Relaxed structures: GaSi3 on amorphous ZrO2

The learned potential PET-MAD made the oxide and the electrode by melting and quenching. DFT then relaxed the atoms toward forces of 0.1 eV/Å.

A periodic stack of oxide and electrode (Ga20O84Si60Zr42), relaxed in r2SCAN:
206
Lattice="10.5 0 0 0 10.5 0 0 0 28.2617" pbc="T T T"
Zr 2.115 2.619 0.234
Zr 9.618 0.277 0.311
Zr 1.967 8.156 0.255
O 0.373 9.252 0.497
Zr 7.496 2.983 0.565
Zr 9.802 5.636 0.609
O 3.321 4.123 0.774
O 3.644 6.63 1.051
O 5.792 9.685 1.106
O 3.363 1.264 1.202
O 0.765 4.051 1.163
O 0.966 6.618 1.155
O 6.266 7.116 1.315
O 0.723 1.383 1.353
O 6.001 1.795 1.605
O 5.975 4.408 1.596
O 3.053 9.164 1.593
O 8.474 9.424 1.685
O 8.544 1.498 1.762
O 8.668 4.315 1.771
Zr 2.27 5.308 2.146
O 9.064 6.796 2.109
Zr 4.618 8.004 2.323
Zr 7.024 0.128 2.531
Zr 2.271 0.395 2.707
Zr 7.288 5.902 2.714
Zr 10.194 2.73 2.811
Zr 5.361 3.162 3.227
Zr 9.486 8.418 3.291
O 3.642 4.405 3.396
O 0.773 9.403 3.425
O 2.92 6.966 3.538
O 3.83 1.782 3.691
O 0.87 4.371 3.664
O 5.528 6.758 3.738
O 5.627 9.38 3.679
O 1.279 1.8 3.803
O 6.907 4.335 3.977
O 6.331 1.483 4.178
O 7.976 7.248 4.237
O 3.173 9.838 4.231
O 8.238 9.83 4.209
O 9.045 2.204 4.296
O 0.239 7.147 4.746
Zr 2.575 3.123 4.946
Zr 1.903 8.36 4.947
Zr 4.67 0.427 5.103
Zr 4.11 5.863 5.075
Zr 6.557 8.21 5.215
O 4.87 3.813 5.393
Zr 0.223 5.215 5.52
Zr 8.049 0.953 5.565
O 8.83 4.84 5.72
O 2.399 5.102 5.69
O 3.707 7.755 5.968
O 6.345 10.172 6.021
O 3.075 1.413 6.12
O 0.902 3.022 6.108
Zr 6.973 4.347 6.07
O 5.972 6.27 6.195
O 1.315 9.449 6.534
O 9.537 0.587 6.707
Zr 0.935 1.078 6.737
O 7.269 2.462 6.876
Ga 7.622 8.402 7.845
Ga 4.177 8.573 7.789
Ga 3.679 0.702 7.989
Si 5.768 6.529 7.958
Si 0.514 5.302 8.238
Ga 0.759 8.955 8.434
Si 7.096 2.681 8.577
Si 4.27 4.935 8.797
Si 7.598 5.174 8.751
Ga 9.561 7.08 8.829
Si 4.782 2.657 8.972
Ga 0.142 3.079 9.09
Ga 1.429 0.888 9.302
Ga 6.928 10.429 9.268
Si 2.309 5.763 9.587
Si 2.734 8.043 9.639
Si 8.733 2.042 10.163
Si 8.109 8.396 10.298
Ga 9.625 10.315 10.405
Si 4.393 1.984 11.178
Si 7.664 5.123 11.155
Ga 4.948 5.254 11.269
Ga 9.994 6.352 11.303
Si 5.578 10.484 11.292
Si 2.18 1.33 11.463
Si 3.842 8.897 11.595
Si 1.603 5.188 11.742
Si 8.011 3.048 12.155
Si 7.344 7.229 12.15
Si 0.095 9.008 12.181
Si 1.262 3.037 12.733
Si 5.116 7.363 12.841
Si 2.139 9.911 12.865
Si 4.599 3.411 13.07
Si 6.75 0.092 13.364
Si 9.751 2.275 13.538
Si 9.154 10.441 13.482
Si 9.196 7.507 13.595
Si 6.478 2.38 13.815
Ga 2.441 6.023 13.868
Si 2.831 2.742 14.438
Ga 5.123 5.444 14.364
Si 5.672 8.881 14.604
Ga 0.063 5.766 14.847
Si 2.544 0.466 14.925
Si 7.917 5.84 14.998
Si 8.998 9.156 15.477
Si 7.409 3.625 15.626
Si 9.387 2.356 15.886
Si 3.054 7.293 15.961
Si 7.141 7.843 16.081
Si 3.969 9.463 16.081
Si 2.966 3.714 16.583
Si 8.13 0.539 16.708
Ga 0.902 0.842 16.683
Si 4.409 5.547 16.709
Ga 5.704 0.555 16.831
Ga 9.204 5.819 17.138
Si 1.08 6.812 17.055
Ga 0.24 9.011 17.084
Si 6.127 4.155 17.552
Si 4.574 2.431 17.698
Si 9.831 3.64 17.753
Si 1.522 3.689 18.434
Si 6.824 8.373 18.437
Ga 4.43 8.948 18.71
Si 8.713 9.82 18.651
Ga 8.539 1.899 18.833
Si 1.317 1.432 19.093
Si 1.549 5.913 19.142
Si 8.148 6.539 19.164
Si 0.304 9.12 19.541
Si 6.942 4.628 19.707
Si 3.284 0.424 19.861
Si 4.345 2.651 19.997
Si 3.468 6.949 20.013
Si 6.649 2.268 20.208
Si 10.188 6.959 20.151
Si 4.808 5.029 20.421
Si 9.995 0.627 20.471
O 2.732 0.1 21.451
O 7.037 1.45 21.649
Zr 2.178 2.298 21.691
O 3.091 7.418 21.666
O 10.286 6.704 21.806
O 2.099 4.536 22.095
O 0.237 2.781 22.231
O 4.947 4.963 22.172
O 8.724 4.215 22.293
O 6.936 7.017 22.422
O 5.203 9.787 22.533
Zr 8.798 2.144 22.593
Zr 0.144 4.832 22.786
Zr 6.965 5.095 22.831
Zr 3.241 9.171 22.761
Zr 3.302 5.811 23.103
O 3.595 2.078 23.16
Zr 5.564 1.281 23.268
O 8.538 9.091 23.347
O 1.24 9.307 23.384
Zr 10.171 7.986 23.452
O 6.813 2.974 23.597
Zr 6.516 8.531 23.579
O 1.42 6.474 23.965
O 4.421 7.554 24.07
O 9.243 6.26 24.203
O 6.76 0.043 24.422
O 9.191 1.346 24.413
O 0.376 4.082 24.585
O 3.119 4.647 24.729
O 3.381 9.845 24.681
O 6.556 5.362 24.805
O 1.477 1.583 24.855
O 5.078 1.968 25.133
Zr 3.184 2.646 25.266
Zr 1.368 10.146 25.335
O 10.211 8.794 25.375
Zr 8.533 10.043 25.389
O 8.479 3.777 25.59
O 7.307 8.116 25.554
Zr 6.413 3.42 25.733
Zr 1.454 5.45 25.789
Zr 10.117 2.616 25.893
Zr 8.241 5.977 25.944
Zr 4.022 8.267 26.013
O 10.351 0.552 26.593
O 1.563 3.477 26.697
O 4.644 4.08 26.66
O 2.589 6.833 26.768
O 10.211 5.539 26.851
O 2.404 9.315 26.895
O 5.204 9.633 26.934
O 3.313 1.596 27.057
O 5.359 7.049 27.1
O 6.45 1.973 27.35
O 8.031 10.022 27.374
O 7.053 4.642 27.498
O 9.258 2.487 27.802
O 8.355 6.967 27.769
Zr 6.832 8.363 27.879
Zr 4.934 0.804 28.094
Zr 4.996 5.305 28.177

A periodic stack of oxide and electrode (Ga20O84Si60Zr42), relaxed in r2SCAN:
206
Lattice="10.5 0 0 0 10.5 0 0 0 28.7872" pbc="T T T"
Zr 6.347 8.245 0.04
Zr 3.961 10.425 0.171
Zr 7.812 1.476 0.289
Zr 3.545 3.284 0.574
O 6.158 0.05 0.807
O 0.244 5.13 0.804
O 7.215 3.408 0.892
O 4.515 8.582 1
Zr 9.744 6.731 1.107
O 1.688 2.572 1.216
O 5.808 6.432 1.185
O 9.631 2.527 1.314
O 2.19 10.232 1.321
O 7.935 8.327 1.381
O 4.293 1.571 1.556
O 2.004 7.408 1.666
O 3.666 4.735 2.036
O 10.382 10.301 2.003
Zr 3.953 6.987 2.176
O 7.896 1.059 2.35
O 8.595 5.462 2.373
Zr 0.677 1.738 2.665
Zr 8.181 3.44 2.709
Zr 8.569 9.565 2.805
Zr 5.796 0.826 2.878
Zr 1.449 8.867 2.869
O 9.936 7.745 3.043
O 3.46 8.559 3.431
O 6.354 2.712 3.478
O 6.781 9.708 3.737
O 9.81 2.768 3.89
O 1.909 2.989 4.002
O 1.471 0.385 4.09
Zr 3.4 4.572 4.052
O 2.15 6.074 4.082
O 4.888 6.08 4.084
Zr 8.815 6.281 4.271
O 4.296 0.498 4.354
O 7.76 4.54 4.492
O 9.32 9.794 4.803
O 1.355 8.494 5.058
O 4.363 3.104 5.189
Zr 2.912 1.655 5.282
O 7.571 7.367 5.307
Zr 3.705 9.163 5.333
Zr 6.582 3.144 5.513
O 10.281 5.646 5.492
Zr 0.093 3.528 5.607
O 7.033 1.197 5.686
Zr 5.664 6.706 5.921
O 5.569 8.852 5.88
Zr 7.483 9.818 5.883
Zr 1.652 6.645 5.972
O 3.583 7.205 6.108
Zr 0.491 10.161 6.076
O 2.11 4.481 6.173
O 0.869 1.787 6.302
O 2.644 10.466 6.443
O 8.71 3.297 6.45
O 5.881 4.783 6.561
O 9.32 10.266 7.362
Si 2.599 4.289 7.842
Si 8.947 3.509 8.112
Ga 5.002 3.76 8.139
Si 5.536 1.234 8.354
Ga 6.489 9.082 8.442
Si 1.255 8.29 8.492
Ga 0.812 2.814 8.553
Si 4.967 7.125 8.835
Si 9.076 0.138 9.019
Si 8.493 5.592 9.016
Si 2.706 6.416 8.963
Si 7.618 1.915 9.239
Si 6.184 5.31 9.633
Si 9.825 7.462 9.584
Si 0.517 0.96 10.028
Si 2.258 9.892 10.11
Si 4.171 0.946 10.262
Si 8.256 8.983 10.498
Si 2.546 5.169 11.002
Ga 5.895 8.205 11.003
Si 8.802 4.903 11.226
Si 3.67 3.02 11.328
Si 7.867 2.756 11.415
Si 5.848 3.975 11.615
Ga 10.475 2.425 11.935
Si 0.466 4.858 12.029
Ga 10.354 7.436 11.952
Si 5.307 10.325 12.071
Ga 7.439 6.683 12.212
Si 2.04 8.765 12.204
Si 3.059 6.641 12.838
Ga 8.63 8.952 13.051
Si 2.903 2.072 13.404
Si 3.394 10.284 13.431
Ga 8.58 2.257 13.831
Si 6.47 0.935 13.866
Si 5.906 4.558 13.887
Si 1.265 5.665 14.095
Ga 0.31 9.578 14.096
Si 4.901 6.585 14.328
Ga 0.611 1.691 14.392
Si 4.874 2.578 14.585
Si 6.901 7.897 14.591
Si 7.926 4.284 15.107
Si 0.893 7.613 15.386
Si 6.231 9.886 15.626
Ga 1.29 3.834 15.719
Si 3.859 9.838 15.728
Si 7.926 6.447 16.152
Si 4.225 6.277 16.588
Si 2.745 8.041 16.716
Ga 1.031 0.91 16.784
Si 4.913 2.727 16.918
Si 9.748 7.647 16.99
Ga 7.395 2.918 17.115
Si 3.226 4.263 17.151
Si 7.531 0.484 17.279
Ga 9.946 4.36 17.306
Si 3.569 0.895 17.483
Si 9.646 9.968 17.477
Si 6.234 6.43 17.8
Si 0.03 6.959 19.067
Si 2.364 8.121 19.081
Si 4.253 9.876 19.126
Si 5.984 8.298 19.218
Ga 8.618 3.44 19.331
Si 2.921 4.023 19.461
Si 7.355 10.136 19.507
Ga 1.933 1.702 19.571
Si 0.404 4.781 19.674
Si 9.634 10.165 19.817
Si 6.433 5.222 19.865
Si 10.156 1.851 20.269
Ga 8.677 6.034 20.343
Ga 3.41 6.294 20.314
Ga 5.644 1.025 20.548
Si 5.002 3.373 20.51
Si 0.557 8.582 20.837
Si 2.505 9.977 20.766
Si 5.583 7.077 21.191
O 2.376 6.155 22.001
O 4.849 3.598 22.201
O 9.169 6.193 22.203
O 3.354 9.547 22.161
Zr 7.925 0.088 22.529
O 1.409 3.58 22.532
O 5.867 0.869 22.629
O 8.271 2.24 22.606
O 7.71 8.692 22.558
Zr 0.532 5.449 22.673
O 10.018 0.186 22.95
Zr 3.572 7.46 23.037
Zr 10.322 2.335 23.055
Zr 6.657 3.245 23.384
Zr 3.199 3.993 23.645
Zr 4.112 0.338 23.652
Zr 8.043 7.056 23.668
O 2.943 1.894 23.753
O 9.764 4.124 23.897
O 7.113 5.094 23.947
O 4.329 5.837 23.923
O 1.958 8.145 24.163
Zr 0.476 9.554 24.318
O 1.697 5.407 24.362
O 9.641 8.085 24.508
O 4.42 8.927 24.585
O 5.126 3.571 24.834
O 7.839 10.435 24.776
O 6.464 7.572 24.917
O 0.103 1.626 25.059
O 7.601 2.562 25.134
O 2.319 10.381 25.137
O 5.153 0.832 25.322
O 2.707 3.541 25.629
Zr 5.625 5.861 25.587
O 8.665 6.231 25.646
Zr 8.79 4.235 25.752
Zr 6.226 9.504 25.76
Zr 2.168 1.666 26.092
Zr 2.915 8.454 26.129
Zr 8.939 0.948 26.257
O 3.671 6.552 26.31
O 10.291 9.757 26.305
Zr 1.9 5.391 26.399
Zr 5.623 2.531 26.519
O 6.86 4.443 26.646
O 1.146 7.314 26.553
Zr 9.466 7.761 26.719
O 0.059 4.589 26.752
O 7.673 8.801 27.12
O 6.923 1.123 27.226
O 4.957 9.293 27.343
O 8.979 2.767 27.426
O 5.949 6.705 27.462
O 3.797 1.637 27.574
O 0.939 1.529 27.654
O 2.399 9.658 27.681
O 5.067 3.844 28.144
O 2.256 4.183 28.082
O 9.182 0.312 28.317
O 8.456 6.283 28.362
Zr 0.272 3.449 28.55
O 10.325 8.264 28.625
Zr 0.623 10.12 28.624
Zr 6.695 5.167 28.651

A periodic stack of oxide and electrode (Ga20O84Si60Zr42), relaxed in r2SCAN:
206
Lattice="10.5 0 0 0 10.5 0 0 0 27.8689" pbc="T T T"
O 8.389 4.865 0.088
Zr 8.207 9.539 0.128
O 0.233 0.946 0.22
Zr 6.47 6.403 0.205
Zr 3.767 8.784 0.243
Zr 1.562 2.489 0.342
Zr 7.441 2.932 0.36
Zr 1.497 6.052 0.425
O 5.582 2.101 0.717
O 4.671 7.1 0.9
O 0.793 4.263 1.145
O 7.837 0.898 1.157
O 6.035 4.584 1.192
O 6.615 9.018 1.311
O 3.229 1.552 1.384
O 2.162 7.796 1.359
O 8.028 6.911 1.53
Zr 4.395 3.484 1.8
Zr 5.72 0.346 1.949
O 9.252 9.393 1.982
O 0.178 6.388 2.097
Zr 9.741 0.993 2.2
O 8.493 3.095 2.176
Zr 8.997 5.175 2.169
O 3.067 5.315 2.24
O 3.997 9.586 2.31
O 0.987 2.203 2.51
O 0.977 10.226 2.748
Zr 0.479 8.259 2.834
Zr 3.822 7.162 2.924
O 5.512 2.206 3.098
Zr 7.575 8.256 3.072
Zr 2.581 0.835 3.219
Zr 1.425 4.164 3.23
O 5.865 7.079 3.206
O 3.189 2.993 3.632
O 6.769 10.114 3.602
O 7.719 5.261 3.738
O 10.031 4.249 3.793
O 2.078 7.784 3.996
O 9.253 1.384 4.094
O 9.441 7.853 4.091
Zr 8.16 3.266 4.509
O 4.027 0.608 4.678
O 4.18 6.527 4.916
O 1.906 5.042 5.004
Zr 4.817 2.564 5.094
Zr 6.212 6.13 5.063
O 6.104 4.092 5.184
O 7.145 8.066 5.17
O 1.537 0.683 5.269
O 6.821 1.689 5.433
Zr 6.879 10.21 5.649
Zr 10.172 1.02 5.938
Zr 2.273 6.966 5.907
O 8.965 9.915 6.022
O 9.35 2.959 6.109
Zr 9 7.661 6.209
Si 2.418 4.03 6.293
O 7.934 5.932 6.401
O 0.353 7.115 6.363
Zr 3.2 0.051 6.49
O 5.219 9.665 6.562
O 2.728 8.711 6.652
O 4.317 1.784 7.048
Ga 0.249 3.574 7.392
Ga 7.351 4.899 7.998
Si 2.95 5.399 8.173
Si 5.185 6.192 8.241
Ga 5.416 8.62 8.219
Si 0.388 1.281 8.607
Si 7.849 8.993 8.639
Si 4.708 1.973 8.681
Si 6.983 2.522 8.799
Ga 9.781 5.276 9.053
Ga 8.557 0.726 9.195
Si 1.498 7.167 9.244
Ga 1.666 9.681 9.189
Si 4.097 10.275 9.424
Si 9.612 7.72 9.477
Si 3.244 3.61 9.626
Si 1.308 2.613 10.348
Si 6.159 5.673 10.39
Ga 7.3 7.752 10.854
Si 6.71 3.397 10.951
Ga 0.001 9.558 11.182
Si 10.428 4.327 11.286
Ga 3.879 5.234 11.339
Si 2.565 7.271 11.374
Si 3.822 9.286 11.512
Ga 9.6 6.74 11.735
Ga 8.528 0.724 11.771
Ga 8.609 3.335 12.435
Si 1.75 1.813 12.495
Si 5.903 8.883 12.452
Si 5.274 3.258 12.811
Ga 6.058 5.507 13.109
Si 2.534 10.275 13.14
Si 1.176 4.825 13.218
Si 10.085 1.61 13.522
Si 3.077 3.571 13.534
Si 1.449 7.079 13.479
Si 7.125 10.486 13.543
Si 0.478 9.149 13.59
Ga 8.382 6.437 13.879
Si 5.048 7.442 14.097
Si 5.772 1.681 14.501
Si 0.635 3.138 14.9
Ga 8.02 3.943 14.861
Si 8.17 8.695 14.943
Si 3.76 0.612 14.953
Si 3.001 6.973 15.135
Si 9.771 10.455 15.302
Ga 5.809 5.473 15.778
Ga 3.352 4.702 15.867
Si 6.191 8.18 16.027
Si 1.945 1.495 16.129
Si 9.972 4.157 16.588
Si 4.618 9.734 16.584
Si 6.591 2.174 16.66
Ga 8.26 5.931 16.744
Si 0.612 6.196 16.815
Si 9.622 8.059 16.885
Si 2.795 8.426 16.918
Si 0.966 9.892 16.962
Si 8.515 0.981 17.248
Si 6.399 4.215 17.848
Si 5.558 0.548 18.208
Si 2.377 2.138 18.311
Si 2.795 4.354 18.253
Ga 6.788 7.551 18.337
Si 9.541 2.721 18.364
Si 1.213 5.942 19.093
Si 2.892 7.557 19.056
Si 9.117 8.503 19.189
Si 7.569 10.314 19.161
Si 0.573 9.974 19.318
Si 8.066 4.118 19.437
Si 4.774 4.25 19.494
Si 3.852 1.038 19.679
Si 0.596 1.759 19.7
Si 4.956 6.618 19.667
Ga 9.321 6.146 19.975
Si 2.735 9.523 20.283
O 7.448 0.559 20.71
O 7.448 3.413 20.871
O 0.803 2.254 21.245
Zr 5.773 2.079 21.276
O 4.953 6.962 21.36
O 2.434 5.27 21.789
O 7.113 8.578 21.815
O 8.947 5.779 21.987
Zr 4.278 5.106 22.243
O 0.511 7.486 22.225
Zr 4.996 8.838 22.325
O 10.349 10.349 22.349
O 4.913 0.375 22.362
O 4.306 3.064 22.38
Zr 8.335 10.208 22.445
Zr 0.687 5.574 22.628
Zr 1.419 9.13 22.675
Zr 8.212 3.829 22.755
O 8.801 1.786 22.961
O 6.546 5.238 23.138
Zr 7.659 7.052 23.109
Zr 0.438 1.854 23.164
O 10.204 3.881 23.3
O 6.512 2.594 23.442
O 3.331 8.36 23.47
O 2.041 0.454 23.669
Zr 3.733 1.564 23.725
O 8.817 8.535 23.849
O 2.058 2.977 23.938
O 7.165 0.005 24.036
O 5.958 8.029 23.982
O 4.124 5.328 24.28
O 1.524 5.92 24.448
O 8.868 6.104 24.791
O 0.921 8.641 24.79
O 8.095 3.77 24.856
Zr 5.917 4.197 24.918
O 10.087 1.014 25.037
Zr 7.973 1.645 25.088
O 4.684 0.415 25.19
O 4.192 2.988 25.225
Zr 2.774 7.585 25.291
Zr 2.565 4.292 25.432
Zr 9.676 7.768 25.555
Zr 6.078 9.376 25.552
Zr 0.866 0.01 26.239
Zr 9.465 4.551 26.236
O 4.567 8.129 26.25
O 6.36 2.569 26.292
O 6.223 5.458 26.364
O 7.466 0.146 26.487
O 0.871 3.79 26.477
O 2.376 1.339 26.589
O 2.757 6.07 26.712
O 7.484 8.023 26.704
O 2.266 8.998 26.79
Zr 4.458 1.695 26.903
O 8.894 2.623 26.88
O 10.464 6.384 26.957
O 9.954 9.184 26.998
O 3.414 3.524 27.692
O 4.985 10.351 27.73

A periodic stack of oxide and electrode (Ga20O84Si60Zr42), relaxed in r2SCAN:
206
Lattice="10.5 0 0 0 10.5 0 0 0 28.6635" pbc="T T T"
O 4.803 2.146 0.003
Zr 9.165 8.617 0.214
Zr 7.255 5.334 0.295
O 2.847 0.01 0.352
Zr 3.915 7.021 0.354
Zr 10.111 3.645 0.54
O 5.188 8.656 0.578
O 1.33 2.32 0.738
O 8.789 1.921 0.801
O 5.381 5.728 0.984
O 2.263 7.947 1.036
O 7.667 7.349 1.092
O 0.253 10.072 1.07
Zr 6.68 2.032 1.157
O 1.028 4.766 1.315
O 10.193 7.46 1.551
O 3.427 3.599 1.674
O 8.784 4.974 1.793
O 5.589 0.467 1.864
O 8.237 9.714 1.887
O 6.595 3.905 2.121
Zr 2.247 9.767 2.222
Zr 1.417 6.442 2.305
Zr 6.305 9.048 2.274
Zr 9.533 0.719 2.518
O 3.608 6.5 2.531
O 3.142 1.169 2.748
O 10.12 2.87 2.732
Zr 4.68 4.676 2.733
Zr 1.819 2.808 2.804
Zr 8.736 6.905 2.98
O 7.675 1.722 3.117
O 4.187 9.181 3.224
O 0.928 0.486 3.275
Zr 8.311 3.688 3.375
O 6.733 7.605 3.604
O 2.327 4.609 3.726
O 0.063 6.181 3.736
O 1.766 8.223 3.735
O 4.891 2.862 3.922
Zr 4.513 0.717 4.136
O 6.463 10.184 4.285
O 8.145 5.423 4.403
Zr 3.837 7.403 4.462
O 4.924 5.494 4.611
O 9.121 8.166 4.576
O 9.443 0.619 4.657
O 1.306 2.63 4.876
O 3.002 0.276 5.321
Zr 7.633 1.06 5.298
Zr 1.035 0.614 5.41
O 7.758 3.147 5.362
Zr 0.464 7.494 5.362
O 2.366 6.561 5.575
Zr 7.151 8.341 5.593
Zr 1.734 4.474 5.709
Zr 5.178 3.764 5.758
O 5.11 8.136 5.846
O 5.446 1.565 6.059
O 10.44 5.524 6.218
O 0.744 9.25 6.333
O 3.424 3.816 6.493
Zr 8.438 5.094 6.468
O 7.881 6.939 6.749
O 7.653 10.031 6.672
O 6.415 4.69 7.144
Ga 4.084 8.527 7.725
Si 5.376 1.515 7.796
Si 0.184 1.657 7.854
Si 6.584 3.526 8.383
Ga 0.578 9.532 8.355
Ga 6.928 10.353 8.541
Si 8.922 3.126 8.565
Ga 2.031 5.527 8.655
Si 1.665 3.009 9.089
Si 3.521 1.55 9.205
Ga 4.413 6.268 9.196
Si 0.332 7.207 9.416
Si 9.223 5.411 9.571
Si 5.988 8.373 9.672
Si 2.57 10.011 9.752
Si 8.24 1.327 10.024
Si 6.093 4.693 10.376
Si 7.395 6.748 10.717
Si 3.921 8.472 10.953
Si 9.42 8.162 11.091
Ga 2.214 6.678 11.222
Si 4.637 1.565 11.31
Si 1.048 2.932 11.373
Ga 6.235 10.226 11.45
Si 9.547 10.496 11.415
Si 1.291 0.558 11.526
Si 9.512 4.138 11.535
Si 7.452 2.955 11.579
Si 4.682 3.803 11.98
Si 2.497 4.519 12.326
Ga 6.346 6.847 12.95
Si 10.051 7.669 13.252
Si 3.776 0.861 13.399
Si 3.974 8.878 13.436
Si 9.579 5.43 13.462
Si 6.675 9.197 13.612
Si 1.766 10.122 13.631
Si 9.191 0.721 13.672
Si 1.847 7.703 13.682
Si 7.259 2.057 13.782
Ga 5.372 4.796 14.066
Si 0.287 2.16 14.639
Si 5.679 0.532 14.692
Si 2.621 4.863 14.726
Si 8.765 9.088 14.677
Si 7.685 5.629 14.781
Si 0.373 4.449 15.101
Si 2.322 1.413 15.289
Si 7.484 3.458 15.668
Si 3.919 8.706 15.834
Si 2.472 6.866 15.915
Ga 8.396 7.293 16.408
Si 3.252 3.342 16.465
Ga 4.778 5.521 16.477
Ga 5.311 2.048 16.639
Ga 9.498 2.068 16.675
Si 2.638 10.338 17.002
Si 10.023 5.551 17.073
Si 5.784 9.4 17.064
Ga 8.032 0.035 17.191
Ga 0.3 10.337 17.769
Si 6.841 3.659 17.987
Si 1.576 6.178 18.068
Si 6.702 7.571 18.177
Si 4.409 0.198 18.545
Si 2.276 3.893 18.559
Ga 9.714 7.966 18.585
Ga 9.13 4.057 18.733
Si 0.391 2.381 18.78
Si 6.005 5.59 19.14
Si 5.883 1.907 19.334
Si 7.739 0.466 19.6
Ga 4.443 3.86 19.801
Ga 2.1 7.722 19.975
Ga 4.479 8.675 20.062
Si 7.136 8.792 20.18
Si 8.063 5.491 20.329
Si 9.862 1.039 20.434
Si 0.543 9.509 20.845
Si 9.015 7.561 20.989
O 7.781 4.685 21.805
O 3.012 2.202 22.01
O 2.039 7.046 21.993
O 4.157 8.996 22.05
O 1.438 10.1 22.199
O 0.419 4.41 22.289
O 3.929 5.173 22.325
Zr 2.324 3.938 22.543
O 5.858 7.013 22.542
Zr 3.378 0.368 22.677
Zr 6.003 5.011 22.819
O 7.918 10.399 22.946
Zr 0.398 7.715 22.977
Zr 6.338 9.044 22.966
Zr 9.904 0.602 23.125
Zr 3.811 7.154 23.081
O 5.439 0.431 23.203
O 8.636 2.446 23.183
Zr 9.229 4.462 23.338
O 5.727 3.241 23.781
Zr 6.983 1.592 23.939
O 0.697 1.843 24.04
O 10.265 9.26 24.179
O 9.994 6.35 24.255
O 7.411 5.115 24.378
O 2.929 0.125 24.51
O 2.388 4.125 24.526
O 4.829 8.452 24.466
O 2.412 7.306 24.708
O 7.388 8.374 24.712
O 4.846 5.759 24.769
O 8.545 0.642 25.321
O 9.693 3.939 25.29
Zr 1.003 2.967 25.595
Zr 3.068 9.095 25.708
Zr 6.146 4.25 25.828
Zr 8.976 9.18 25.783
O 6.857 2.35 25.851
Zr 3.175 5.594 26.042
Zr 6.022 7.876 26.192
Zr 9.993 5.797 26.259
O 4.295 3.939 26.586
O 1.228 4.965 26.596
O 4.823 9.736 26.665
O 1.517 9.69 26.761
O 3.979 7.367 26.915
O 2.252 2.038 26.957
O 6.583 5.981 27.031
O 9.892 7.71 27.024
Zr 8.259 1.626 27.179
O 10.234 2.376 27.34
O 7.506 8.653 27.273
O 9.473 10.331 27.562
Zr 0.983 0.602 28.027
O 9.214 5.082 27.967
O 7.177 3.44 28.136
O 6.846 0.669 28.231
O 3.091 5.361 28.201
Zr 3.209 3.268 28.336
Zr 4.803 0.086 28.454
